Crystal record: AuAlGeSe4 (I-4)

This crystal was derived from AgAlSiSe4 (I-4; itself a constructed crystal) by replacing Ag by Au, then replacing Si by Ge.

The geometry is from HSE06 (our DFT code, 420 eV cutoff) under symmetry constraints. Single-point runs followed with TASK (VASP). Values from r2SCAN (our DFT code) and the machine-learned potential MACE-MPA-0 follow a separate relaxation.

Computing times, on virtual CPUs of a shared Intel Xeon server
Method | k-points | One run
HSE06 (our DFT code) | 3×3×3 | 2 min on 1 CPU
r2SCAN (our DFT code) | 6×6×6 | 1.9 min on 1 CPU
TASK (VASP) | 6×6×6 | not given
MS2 (VASP) | 6×6×6 | not given
MACE-MPA-0 | n/a | under 1 s on 1 CPU
One run is the wall time to compute the 7-atom cell from scratch, at fixed geometry with those k-points, plus any analysis of its bands, orbitals and charges, which differs between methods. Semilocal runs correct the energies, forces and stresses of HSE06 (our DFT code) for a coarse k-mesh, and a single run's time leaves them out.

TASK is a meta-GGA for band gaps, whose exchange depends strongly on the kinetic energy density, with LDA correlation. The HSE06 k-mesh is coarse, which can put its gap about 0.05 eV off.

Property | Method and value
Band gap (eV) | HSE06 gives 1.85, r2SCAN gives 1.27, TASK gives 1.74
Formation energy (eV/atom) | HSE06 gives −0.491, r2SCAN gives −0.477, MACE-MPA-0 gives −0.412
Volume per atom (Å³) | HSE06 gives 25.06, r2SCAN gives 24.97, MACE-MPA-0 gives 25.69
Bulk modulus (GPa) | HSE06 gives 38, r2SCAN gives 41, MACE-MPA-0 gives 34
Harmonic-mean electron mass (m_e) | HSE06 gives 0.170, r2SCAN gives 0.161, TASK gives 0.209
Harmonic-mean hole mass (m_e) | TASK gives 1.38
Shear modulus (GPa) | HSE06 gives 22, r2SCAN gives 21, MACE-MPA-0 gives 15

LDA in the program VASP disagrees on the harmonic-mean hole mass, giving 0.20 m_e. PBEsol in our DFT code disagrees on the harmonic-mean hole mass, giving 0.22 m_e.

At 0 K, PBEsol in our DFT code finds no imaginary vibration at the zone centre.

The crystal is tetragonal, I-4 (No. 82), with a = 5.748 Å, c = 10.616 Å. Its sites are Al 2d (1/2, 0, 1/4); Ge 2b (0, 0, 1/2); Se 8g (0.226, 0.239, 0.3636); Au 2a (0, 0, 0). Al has 4 Se at 2.41 Å; Ge has 4 Se at 2.38 Å; Au has 4 Se at 2.61 Å.